Relaxed structures from a DFT study of an O vacancy near the interface of amorphous HfO2 on monolayer WSe2

They can include metastable forms and reference structures, such as a clean host or a free molecule. Learned potentials proposed many of the starting structures, and made any amorphous part.

A reaction's end (H9Hf50O103Se32W16, charge +1), relaxed in r2SCAN+rVV10:
210
Lattice="13.1978 0 0 0 11.4296 0 0 0 20.1295" pbc="T T T"
Se 8.651 6.357 1.549
Se 2.02 0.615 1.627
Se 5.323 0.646 1.587
Se 8.664 0.617 1.554
Se 11.96 0.623 1.595
Se 0.4 3.47 1.599
Se 3.663 3.451 1.631
Se 6.983 3.47 1.554
Se 10.33 3.469 1.559
Se 2.039 6.334 1.627
Se 5.304 6.335 1.579
Se 11.968 6.326 1.585
Se 0.396 9.191 1.6
Se 3.66 9.221 1.622
Se 7.008 9.22 1.576
Se 10.321 9.203 1.575
W 8.664 2.527 3.208
W 6.994 5.39 3.204
W 10.303 5.379 3.22
W 5.337 8.254 3.232
W 8.66 8.259 3.226
W 7.001 11.129 3.234
W 10.302 11.102 3.245
W 2.022 2.513 3.299
W 5.347 2.531 3.264
W 11.942 2.524 3.263
W 0.38 5.37 3.271
W 3.692 5.374 3.27
W 2.038 8.25 3.281
W 11.946 8.23 3.255
W 0.383 11.087 3.288
W 3.691 11.107 3.275
Se 5.37 0.638 4.935
Se 8.651 0.641 4.902
Se 11.927 0.624 4.939
Se 0.365 3.482 4.948
Se 3.687 3.473 4.944
Se 7.039 3.489 4.869
Se 10.279 3.489 4.899
Se 2.026 6.331 4.917
Se 5.371 6.342 4.893
Se 8.643 6.336 4.868
Se 11.92 6.327 4.926
Se 0.379 9.179 4.948
Se 3.709 9.192 4.939
Se 6.998 9.21 4.887
Se 10.293 9.197 4.917
Se 2.037 0.602 4.96
H 2.984 6.288 6.947
H 8.366 7.425 7.14
H 0.378 0.385 7.52
O 5.656 3.399 7.456
O 0.996 2.133 7.741
O 3.628 6.391 7.674
O 0.141 10.898 7.738
O 11.077 2.49 7.809
H 7.454 5.471 7.912
O 8.291 7.99 7.924
Hf 6.233 1.558 7.955
O 4.135 1.094 8.299
O 2.781 9.523 8.292
O 8.204 1.272 8.352
O 6.719 5.859 8.403
Hf 4.816 4.803 8.467
O 13.148 5.095 8.546
Hf 12.745 3.21 8.613
O 1.116 7.68 8.674
O 6.148 11.06 8.708
O 10.602 6.436 8.926
O 11.925 8.663 8.881
Hf 2.448 1.968 9.024
O 3.055 3.978 9.055
Hf 0.672 9.677 9.116
Hf 3.114 7.693 9.218
O 5.035 8.769 9.235
Hf 4.146 10.667 9.242
Hf 10 1.982 9.313
Hf 9.951 8.304 9.261
O 8.731 3.725 9.507
Hf 12.623 6.761 9.481
Hf 6.735 7.68 9.456
O 9.893 11.18 9.748
O 2.145 0.118 9.861
O 4.891 6.411 9.948
O 8.103 9.236 9.919
Hf 7.81 11.283 9.883
O 5.455 3.806 10.172
O 11.772 1.32 10.303
O 0.877 2.897 10.252
O 11.315 3.656 10.271
H 4.754 3.16 10.444
Hf 9.874 5.174 10.542
O 8.686 6.974 10.62
O 2.302 6.32 10.699
O 2.238 9.134 10.715
Hf 7.322 3.156 10.9
O 13.034 10.516 10.937
O 3.397 2.336 11.04
O 8.472 1.418 11.139
Hf 2.337 4.309 11.057
O 0.021 7.833 11.178
O 10.482 8.928 11.19
O 11.475 6.124 11.313
O 4.402 10.869 11.295
Hf 11.139 11.085 11.382
O 6.425 7.9 11.553
O 7.063 10.544 11.707
Hf 12.594 2.65 11.794
Hf 1.656 10.987 11.828
Hf 5.165 6.152 11.967
O 8.99 4.144 12.056
Hf 8.444 8.736 12.064
O 6.629 4.815 12.167
Hf 1.762 7.75 12.19
O 0.83 4.403 12.323
Hf 4.44 1.319 12.421
O 6.326 2.082 12.405
O 3.834 4.697 12.368
O 3.891 7.895 12.418
O 0.766 1.299 12.636
Hf 5.319 9.449 12.595
O 11.246 1.259 12.742
Hf 11.687 7.648 12.656
O 9.383 10.651 12.873
Hf 7.685 0.544 13.15
O 1.386 9.513 13.199
O 2.961 0.214 13.275
O 11.836 3.712 13.36
O 9.726 7.994 13.468
O 11.88 9.539 13.631
O 5.628 11.368 13.631
O 0.41 7.202 13.674
O 7.14 8.944 13.705
Hf 7.835 4.234 13.778
O 8.547 2.24 13.871
O 3.654 2.514 13.949
O 7.96 6.218 14.095
O 11.445 6.185 14.116
O 5.191 6.306 14.089
Hf 0.06 5.105 14.166
Hf 10.53 2.445 14.251
Hf 1.867 1.533 14.459
Hf 4.166 4.389 14.48
O 2.591 5.718 14.508
O 4.788 9.042 14.615
O 0.766 3.192 14.83
Hf 10.209 10.064 14.807
O 6.173 3.869 14.9
O 9.581 4.284 15.076
Hf 9.74 6.475 15.137
Hf 6.642 7.545 15.097
Hf 0.315 9.37 15.053
O 7.772 11.284 15.097
O 10.251 0.681 15.291
Hf 3.483 7.353 15.293
O 1.235 11.243 15.425
Hf 5.659 10.73 15.563
O 2.062 8.646 15.825
O 10.191 8.343 15.911
O 11.945 10.323 16.003
O 11.52 2.634 16.084
O 13.153 5.214 16.173
O 7.97 6.872 16.426
O 5.187 7.152 16.417
O 2.32 2.08 16.466
O 4.198 4.037 16.509
O 6.106 1.142 16.58
O 6.689 9.335 16.591
O 8.138 2.878 16.829
O 12.887 8.024 16.848
O 4.044 11.078 16.799
Hf 8.334 0.787 16.909
Hf 0.253 3.235 16.899
Hf 6.205 3.401 16.953
Hf 11.423 0.586 17.126
O 10.206 5.829 17.076
O 2.943 6.589 17.075
O 9.639 10.6 17.115
Hf 10.097 3.736 17.249
Hf 1.97 0.144 17.392
O 0.108 1.201 17.574
Hf 10.818 8.901 17.779
O 6.461 5.138 17.946
Hf 12.379 6.124 17.938
Hf 1.685 8.024 17.869
O 9.974 1.69 17.968
Hf 3.226 3.117 18.088
O 11.906 4.097 18.169
Hf 4.753 6.469 18.226
Hf 8.181 6.43 18.309
O 1.405 9.971 18.335
Hf 5.115 0.515 18.402
O 1.433 3.779 18.365
O 7.33 0.051 18.497
O 5.265 2.6 18.564
O 8.877 8.374 18.578
Hf 7.089 9.425 18.557
O 11.741 10.551 18.684
O 3.147 1.136 18.776
O 9.003 4.567 18.913
O 0.807 6.627 18.908
O 11.259 7.405 18.937
O 6.472 7.477 18.904
O 3.621 8.083 18.921
H 12.676 10.438 18.941
O 3.655 4.96 19.145
O 5.273 10.101 19.146
H 4.117 8.914 19.157
H 2.74 5.28 19.283
H 8.48 3.979 19.474

A reaction's end (H9Hf50O103Se32W16, charge +1), relaxed in r2SCAN+rVV10:
210
Lattice="13.1978 0 0 0 11.4296 0 0 0 20.1295" pbc="T T T"
Se 5.361 0.717 1.639
Se 8.706 0.697 1.57
Se 12.006 0.697 1.608
Se 0.445 3.542 1.61
Se 3.705 3.526 1.65
Se 7.018 3.548 1.576
Se 10.369 3.544 1.573
Se 2.075 6.418 1.632
Se 5.336 6.412 1.591
Se 8.686 6.43 1.562
Se 12.005 6.406 1.591
Se 0.44 9.274 1.615
Se 3.701 9.309 1.645
Se 7.045 9.294 1.589
Se 10.358 9.28 1.586
Se 2.074 0.69 1.657
W 8.703 2.607 3.228
W 7.027 5.469 3.221
W 10.344 5.457 3.23
W 5.376 8.333 3.247
W 8.697 8.335 3.238
W 2.067 2.591 3.322
W 5.387 2.625 3.291
W 11.984 2.6 3.274
W 0.414 5.448 3.274
W 3.722 5.451 3.281
W 2.078 8.33 3.297
W 11.986 8.308 3.265
W 0.426 11.166 3.309
W 3.726 11.181 3.328
W 7.06 11.195 3.255
W 10.345 11.181 3.26
Se 8.705 0.719 4.918
Se 7.081 3.58 4.893
Se 10.323 3.57 4.912
Se 2.05 6.407 4.92
Se 5.394 6.422 4.902
Se 8.684 6.413 4.877
Se 11.96 6.406 4.936
Se 7.041 9.279 4.903
Se 10.335 9.272 4.927
Se 2.067 0.685 4.993
Se 5.431 0.721 4.964
Se 11.967 0.704 4.953
Se 0.403 3.566 4.96
Se 3.723 3.562 4.968
Se 0.417 9.255 4.964
Se 3.748 9.255 4.966
H 2.888 6.083 6.981
H 8.359 7.559 7.068
H 0.312 0.402 7.535
H 7.208 5.812 7.531
O 5.658 3.409 7.552
O 0.95 2.15 7.729
O 3.549 6.305 7.659
O 0.036 10.922 7.738
O 10.986 2.486 7.799
Hf 6.11 1.543 7.893
O 8.281 8.082 7.879
O 6.489 6.163 8.067
O 4.045 1.068 8.238
O 2.671 9.533 8.214
O 8.067 1.277 8.339
O 13.069 5.075 8.491
Hf 12.668 3.196 8.595
Hf 4.841 4.849 8.588
O 1.023 7.679 8.585
O 11.865 8.657 8.849
O 6.054 11.113 8.816
O 10.559 6.424 8.896
Hf 2.392 1.975 9.036
O 4.965 8.822 9.041
O 3.116 3.931 9.122
Hf 3.012 7.686 9.116
Hf 0.593 9.674 9.089
Hf 9.907 8.298 9.245
Hf 4.02 10.653 9.224
Hf 9.907 2.001 9.318
Hf 6.621 7.781 9.357
Hf 12.588 6.746 9.452
O 8.681 3.701 9.554
H 6.137 2.027 9.736
O 9.835 11.156 9.694
O 2.072 0.104 9.829
O 4.698 6.579 9.911
O 8.056 9.238 9.896
Hf 7.78 11.264 9.883
O 0.794 2.892 10.216
O 11.682 1.314 10.297
O 11.246 3.643 10.271
O 5.9 4.533 10.267
Hf 9.82 5.186 10.489
O 2.115 6.281 10.6
O 8.686 6.99 10.605
O 2.212 9.119 10.639
O 12.984 10.525 10.919
Hf 7.252 3.269 11.049
O 8.411 1.41 11.082
O 3.235 2.265 11.076
Hf 2.278 4.285 11.055
O 13.164 7.881 11.122
O 10.45 8.932 11.173
O 11.449 6.104 11.285
O 4.334 10.814 11.275
Hf 11.084 11.07 11.348
O 6.386 7.855 11.481
O 7.027 10.507 11.692
Hf 12.549 2.616 11.785
Hf 5.236 6.011 11.843
Hf 1.611 10.978 11.817
O 8.775 4.337 12.041
Hf 8.411 8.701 12.041
Hf 1.755 7.715 12.11
O 6.263 1.901 12.291
O 0.772 4.292 12.338
O 3.736 4.781 12.315
Hf 4.361 1.279 12.368
O 3.845 7.832 12.387
O 0.73 1.271 12.62
O 6.327 4.462 12.641
Hf 11.683 7.625 12.612
Hf 5.262 9.377 12.595
O 11.239 1.194 12.765
O 9.351 10.64 12.858
Hf 7.625 0.497 13.13
O 1.343 9.472 13.16
O 2.91 0.18 13.278
O 11.726 3.687 13.321
O 0.441 7.038 13.548
O 9.729 8.033 13.473
O 11.899 9.49 13.634
O 5.564 11.303 13.62
O 7.107 8.902 13.661
O 8.551 2.241 13.766
O 3.674 2.509 13.917
Hf 7.878 4.221 13.945
O 5.239 6.343 14.01
Hf 13.17 5.039 14.129
O 8.001 6.228 14.087
O 11.413 6.182 14.099
Hf 10.518 2.368 14.27
Hf 1.867 1.55 14.437
Hf 4.356 4.357 14.4
O 2.741 5.564 14.596
O 4.772 8.997 14.623
O 0.662 3.125 14.805
Hf 10.234 10.017 14.763
Hf 0.336 9.407 15.041
O 6.292 3.902 15.116
O 9.627 4.247 15.146
Hf 6.634 7.519 15.08
O 7.692 11.315 15.096
Hf 9.75 6.49 15.164
O 10.175 0.633 15.32
Hf 3.495 7.269 15.271
O 1.231 11.241 15.408
Hf 5.615 10.72 15.557
O 2.025 8.557 15.772
O 10.158 8.347 15.925
O 11.93 10.325 15.984
O 11.503 2.572 16.102
O 13.121 5.186 16.146
O 2.285 2.08 16.439
O 7.948 6.816 16.436
O 5.198 7.047 16.398
O 4.252 3.951 16.494
O 6.072 1.122 16.631
O 6.67 9.321 16.579
O 4.007 11.058 16.801
Hf 8.319 0.755 16.926
O 8.145 2.837 16.872
Hf 0.24 3.211 16.884
O 12.851 8.012 16.851
Hf 6.219 3.388 17.096
O 10.21 5.83 17.096
O 2.95 6.583 17.096
Hf 11.401 0.558 17.151
O 9.62 10.581 17.191
Hf 10.102 3.71 17.273
Hf 1.948 0.148 17.385
O 0.092 1.183 17.586
Hf 1.674 8.003 17.841
Hf 10.814 8.883 17.797
Hf 12.37 6.112 17.925
O 9.975 1.671 18.003
Hf 3.222 3.116 18.052
O 6.451 5.129 18.072
O 11.909 4.079 18.17
Hf 4.74 6.48 18.244
O 1.432 3.782 18.333
Hf 8.171 6.42 18.325
O 1.381 9.955 18.294
Hf 5.085 0.496 18.41
O 7.316 0.045 18.529
Hf 7.094 9.424 18.537
O 8.871 8.353 18.597
O 5.229 2.568 18.664
O 11.773 10.515 18.688
O 3.111 1.133 18.76
O 9.013 4.563 18.933
O 0.803 6.613 18.895
O 6.461 7.495 18.908
O 3.601 8.091 18.936
H 12.723 10.388 18.885
O 11.262 7.388 18.957
O 3.642 4.954 19.14
H 2.72 5.269 19.238
H 4.105 8.922 19.161
O 5.272 10.09 19.16
H 8.494 3.978 19.501

A reaction's end (H9Hf50O103Se32W16, charge +1), relaxed in r2SCAN+rVV10:
210
Lattice="13.1978 0 0 0 11.4296 0 0 0 20.1295" pbc="T T T"
Se 8.602 0.625 1.623
Se 11.893 0.618 1.645
Se 0.332 3.453 1.648
Se 6.921 3.459 1.625
Se 10.246 3.453 1.628
Se 1.964 6.33 1.641
Se 5.246 6.327 1.614
Se 8.583 6.341 1.601
Se 11.89 6.319 1.619
Se 0.329 9.193 1.637
Se 3.595 9.233 1.649
Se 6.956 9.217 1.61
Se 10.252 9.2 1.62
Se 1.966 0.615 1.676
Se 5.267 0.635 1.663
Se 3.598 3.437 1.67
W 5.279 2.537 3.321
W 8.585 2.523 3.299
W 11.873 2.514 3.318
W 0.311 5.369 3.301
W 3.601 5.364 3.292
W 6.929 5.377 3.263
W 10.236 5.371 3.272
W 1.975 8.241 3.308
W 8.592 8.248 3.272
W 11.881 8.223 3.293
W 5.274 8.267 3.251
W 0.324 11.085 3.334
W 3.622 11.101 3.34
W 6.954 11.108 3.292
W 10.242 11.096 3.302
W 1.964 2.508 3.354
Se 5.267 6.35 4.871
Se 8.58 6.331 4.916
Se 6.934 9.186 4.936
Se 1.969 0.598 5.014
Se 5.32 0.632 4.991
Se 8.596 0.62 4.966
Se 11.87 0.615 4.993
Se 0.3 3.486 4.99
Se 3.625 3.484 5.003
Se 6.938 3.489 4.974
Se 10.221 3.488 4.965
Se 1.948 6.327 4.95
Se 11.861 6.324 4.968
Se 0.32 9.169 4.983
Se 3.641 9.174 4.973
Se 10.233 9.181 4.961
H 5.83 6.865 6.992
H 2.761 5.859 7.224
H 8.541 7.123 7.278
H 0.422 0.457 7.539
O 1.071 2.143 7.749
O 3.522 6.255 7.675
O 0.157 10.963 7.701
O 11.13 2.474 7.807
O 6.155 6.435 7.797
O 8.453 7.799 7.965
Hf 6.186 1.465 8.056
O 2.845 9.473 8.209
O 4.183 1.017 8.311
O 8.165 1.265 8.332
O 13.189 5.11 8.473
O 1.054 7.759 8.525
Hf 12.8 3.228 8.589
O 6.197 10.9 8.578
Hf 4.937 5.006 8.749
O 6.062 3.31 8.904
O 11.975 8.712 8.917
O 3.25 3.873 9.045
O 10.736 6.438 8.989
Hf 2.502 1.938 9.077
Hf 0.656 9.742 9.093
Hf 2.962 7.637 9.173
Hf 4.196 10.506 9.222
Hf 10.046 1.994 9.332
Hf 10.053 8.305 9.303
Hf 6.892 7.567 9.446
O 5.011 8.538 9.352
O 8.861 3.73 9.474
Hf 12.773 6.747 9.556
O 2.172 0.039 9.803
O 9.916 11.187 9.755
H 6.344 1.311 9.937
O 8.163 9.219 9.871
Hf 7.854 11.249 9.854
O 6.47 5.626 10.102
O 0.924 2.935 10.218
O 4.065 6.071 10.211
O 11.795 1.328 10.32
O 11.385 3.661 10.276
Hf 9.961 5.188 10.517
O 1.668 6.302 10.576
O 2.239 9.082 10.639
O 8.818 7.027 10.677
Hf 7.314 3.278 10.779
O 13.087 10.586 10.921
O 8.499 1.504 11.032
Hf 2.388 4.401 10.981
O 3.337 2.26 11.064
O 13.135 8.023 11.22
O 10.52 8.966 11.229
O 4.387 10.813 11.269
O 11.568 6.082 11.376
Hf 11.19 11.094 11.398
O 6.426 7.889 11.559
O 7.1 10.536 11.654
Hf 12.675 2.654 11.796
Hf 1.726 10.992 11.808
O 8.813 4.263 11.947
Hf 5.27 6.111 11.893
Hf 8.473 8.753 12.06
O 6.351 1.958 12.232
Hf 1.722 7.753 12.163
O 6.355 4.447 12.325
Hf 4.448 1.323 12.385
O 0.911 4.289 12.355
O 3.761 4.757 12.377
O 3.846 7.844 12.399
O 0.823 1.274 12.617
Hf 5.302 9.403 12.567
Hf 11.694 7.654 12.666
O 11.322 1.235 12.773
O 9.398 10.671 12.868
Hf 7.685 0.543 13.097
O 1.389 9.513 13.171
O 3.002 0.18 13.291
O 11.819 3.718 13.321
O 9.732 8.028 13.498
O 0.443 7.137 13.642
O 5.644 11.335 13.587
O 7.154 8.956 13.686
O 11.905 9.541 13.653
O 8.6 2.244 13.77
Hf 7.833 4.194 13.779
O 3.712 2.498 13.941
O 7.971 6.192 14.03
O 5.243 6.301 14.025
Hf 0.066 5.062 14.133
O 11.456 6.181 14.141
Hf 10.565 2.417 14.25
Hf 1.91 1.53 14.439
Hf 4.251 4.383 14.419
O 2.655 5.646 14.572
O 4.8 9.015 14.588
O 0.73 3.134 14.819
Hf 10.224 10.043 14.806
O 6.236 3.851 14.966
Hf 6.65 7.528 15.045
Hf 0.341 9.397 15.05
O 9.595 4.257 15.07
Hf 9.744 6.459 15.122
O 7.753 11.325 15.072
O 10.24 0.669 15.304
Hf 3.495 7.321 15.264
O 1.25 11.243 15.415
Hf 5.666 10.731 15.52
O 2.069 8.617 15.8
O 10.205 8.324 15.919
O 11.953 10.315 16.018
O 11.53 2.613 16.093
O 13.174 5.189 16.151
O 7.965 6.85 16.388
O 5.206 7.107 16.376
O 2.33 2.076 16.454
O 4.237 4.013 16.5
O 6.107 1.131 16.581
O 6.691 9.334 16.561
O 8.158 2.857 16.837
O 12.902 8.018 16.844
O 4.05 11.066 16.777
Hf 8.342 0.773 16.898
Hf 0.269 3.221 16.888
Hf 6.222 3.384 16.985
Hf 11.43 0.575 17.135
O 10.192 5.816 17.071
O 2.964 6.591 17.078
O 9.636 10.578 17.115
Hf 10.109 3.72 17.246
Hf 1.978 0.142 17.386
O 0.118 1.187 17.579
Hf 10.832 8.889 17.777
Hf 12.397 6.118 17.91
Hf 1.7 8.013 17.853
O 9.986 1.674 17.98
O 6.481 5.126 17.971
Hf 3.246 3.112 18.064
O 11.919 4.095 18.159
Hf 4.764 6.46 18.202
Hf 8.193 6.415 18.273
O 1.421 9.961 18.323
Hf 5.117 0.494 18.376
O 1.452 3.768 18.357
O 7.339 0.037 18.491
Hf 7.099 9.413 18.513
O 5.272 2.573 18.593
O 8.883 8.355 18.574
O 11.746 10.541 18.698
O 3.152 1.124 18.767
O 9.021 4.565 18.922
O 0.817 6.616 18.895
O 11.272 7.385 18.929
O 6.479 7.473 18.884
O 3.636 8.065 18.936
H 12.685 10.426 18.935
O 3.677 4.949 19.148
H 4.136 8.896 19.166
O 5.293 10.094 19.155
H 2.759 5.267 19.268
H 8.487 3.974 19.468

A reaction's end (H9Hf50O103Se32W16, charge +1), relaxed in HSE06+D3(BJ):
210
Lattice="13.1978 0 0 0 11.4296 0 0 0 20.1295" pbc="T T T"
Se 8.716 0.708 1.582
Se 12.017 0.707 1.616
Se 0.457 3.553 1.62
Se 7.03 3.559 1.589
Se 10.379 3.556 1.586
Se 2.086 6.429 1.642
Se 5.349 6.422 1.608
Se 8.697 6.439 1.58
Se 12.014 6.417 1.602
Se 0.453 9.284 1.627
Se 7.056 9.302 1.605
Se 10.368 9.29 1.599
Se 2.087 0.7 1.665
Se 5.372 0.727 1.654
Se 3.719 3.539 1.659
Se 3.712 9.319 1.656
W 8.713 2.617 3.227
W 7.038 5.478 3.222
W 10.354 5.468 3.229
W 5.386 8.343 3.247
W 8.707 8.344 3.237
W 2.08 2.602 3.314
W 5.399 2.637 3.287
W 11.996 2.61 3.269
W 0.427 5.46 3.27
W 3.733 5.462 3.278
W 2.09 8.339 3.295
W 11.997 8.319 3.262
W 0.439 11.178 3.302
W 3.737 11.191 3.324
W 7.071 11.205 3.253
W 10.355 11.192 3.256
Se 5.441 0.731 4.941
Se 8.716 0.729 4.901
Se 11.979 0.714 4.932
Se 0.417 3.574 4.938
Se 3.734 3.571 4.945
Se 7.091 3.589 4.879
Se 10.336 3.579 4.895
Se 2.063 6.416 4.906
Se 5.404 6.433 4.886
Se 8.695 6.422 4.864
Se 11.973 6.416 4.918
Se 0.428 9.266 4.944
Se 3.758 9.266 4.949
Se 7.052 9.289 4.888
Se 10.347 9.283 4.909
Se 2.077 0.698 4.971
H 2.906 6.081 6.971
H 8.354 7.554 7.069
H 0.31 0.385 7.542
H 7.189 5.82 7.528
O 5.647 3.409 7.555
O 0.947 2.148 7.739
O 3.548 6.292 7.664
O 0.043 10.907 7.737
O 10.978 2.49 7.802
Hf 6.091 1.545 7.896
O 8.275 8.071 7.878
O 6.477 6.166 8.068
O 4.035 1.061 8.244
O 2.659 9.524 8.229
O 8.047 1.275 8.339
O 13.049 5.072 8.485
Hf 12.661 3.194 8.592
Hf 4.843 4.846 8.603
O 1.017 7.669 8.592
O 11.852 8.637 8.848
O 6.044 11.117 8.814
O 10.543 6.412 8.892
Hf 2.386 1.975 9.045
O 4.952 8.818 9.031
O 3.118 3.927 9.138
Hf 3.005 7.678 9.114
Hf 0.583 9.656 9.088
Hf 9.891 8.281 9.249
Hf 4.013 10.649 9.23
Hf 9.893 2.003 9.311
Hf 12.574 6.738 9.447
Hf 6.605 7.785 9.355
O 8.672 3.693 9.563
H 6.116 2.031 9.739
O 9.818 11.171 9.693
O 2.084 0.105 9.854
O 4.7 6.582 9.914
O 8.048 9.237 9.888
Hf 7.767 11.266 9.88
O 0.788 2.894 10.214
O 11.667 1.318 10.295
O 11.235 3.641 10.27
O 5.909 4.548 10.282
Hf 9.813 5.182 10.481
O 2.123 6.273 10.61
O 8.694 7 10.606
O 2.202 9.114 10.644
O 12.967 10.524 10.909
O 8.397 1.409 11.075
O 3.234 2.272 11.082
Hf 7.242 3.263 11.059
Hf 2.281 4.274 11.069
O 13.162 7.869 11.119
O 10.442 8.944 11.172
O 11.436 6.11 11.271
O 4.363 10.802 11.271
Hf 11.068 11.079 11.336
O 6.386 7.855 11.474
O 7.048 10.5 11.701
Hf 12.545 2.602 11.783
Hf 1.579 10.962 11.823
Hf 5.234 6.016 11.854
O 8.742 4.356 12.031
Hf 8.418 8.71 12.041
Hf 1.756 7.706 12.107
O 6.258 1.882 12.286
O 0.769 4.259 12.344
O 3.736 4.791 12.321
Hf 4.357 1.262 12.361
O 3.847 7.832 12.401
O 0.715 1.256 12.626
Hf 11.689 7.616 12.61
Hf 5.274 9.371 12.605
O 6.296 4.439 12.669
O 11.236 1.187 12.761
O 9.358 10.639 12.868
Hf 7.624 0.495 13.133
O 1.338 9.452 13.167
O 2.897 0.18 13.255
O 11.71 3.67 13.31
O 0.445 6.979 13.511
O 9.736 8.046 13.481
O 5.559 11.293 13.621
O 8.554 2.246 13.747
O 7.114 8.894 13.655
O 11.923 9.455 13.657
O 3.681 2.497 13.912
Hf 7.884 4.228 13.944
O 5.264 6.351 14.012
Hf 13.142 5.013 14.117
O 8.012 6.227 14.103
O 11.404 6.177 14.086
Hf 10.512 2.354 14.273
Hf 1.871 1.553 14.432
Hf 4.398 4.34 14.39
O 2.807 5.546 14.625
O 4.798 8.992 14.634
O 0.649 3.108 14.807
Hf 10.265 9.999 14.757
O 6.321 3.902 15.136
O 9.624 4.234 15.146
Hf 6.645 7.528 15.088
Hf 0.355 9.409 15.062
O 7.673 11.337 15.099
Hf 9.755 6.489 15.174
O 10.176 0.62 15.316
Hf 3.524 7.258 15.278
O 1.256 11.239 15.41
Hf 5.621 10.729 15.566
O 2.039 8.537 15.766
O 10.187 8.341 15.933
O 11.944 10.334 15.979
O 11.495 2.563 16.106
O 13.112 5.174 16.131
O 2.287 2.076 16.433
O 7.967 6.846 16.442
O 5.221 7.042 16.407
O 4.281 3.919 16.491
O 6.67 9.34 16.596
O 6.087 1.118 16.655
O 12.88 8.01 16.845
O 4.023 11.069 16.814
Hf 8.322 0.748 16.938
O 8.155 2.824 16.89
Hf 0.238 3.208 16.885
Hf 11.403 0.551 17.149
Hf 6.233 3.388 17.112
O 10.203 5.813 17.093
O 2.979 6.597 17.111
O 9.631 10.582 17.192
Hf 10.104 3.699 17.285
Hf 1.957 0.159 17.386
O 0.094 1.183 17.577
Hf 1.688 8.005 17.842
Hf 10.799 8.885 17.812
Hf 12.383 6.118 17.909
O 9.982 1.661 18.006
Hf 3.233 3.116 18.044
O 6.466 5.137 18.072
O 11.917 4.083 18.161
O 1.445 3.782 18.316
Hf 8.179 6.425 18.326
Hf 4.753 6.486 18.255
O 1.388 9.957 18.274
Hf 5.096 0.499 18.424
O 7.328 0.037 18.544
O 8.87 8.361 18.614
Hf 7.086 9.424 18.556
O 5.236 2.567 18.671
O 11.788 10.508 18.683
O 3.122 1.141 18.758
O 9.018 4.571 18.944
O 0.805 6.619 18.884
O 11.26 7.376 18.939
O 6.474 7.49 18.924
H 12.738 10.374 18.85
O 3.612 8.091 18.955
O 3.657 4.95 19.138
H 2.739 5.261 19.232
H 4.109 8.917 19.18
O 5.278 10.096 19.179
H 8.511 4 19.528
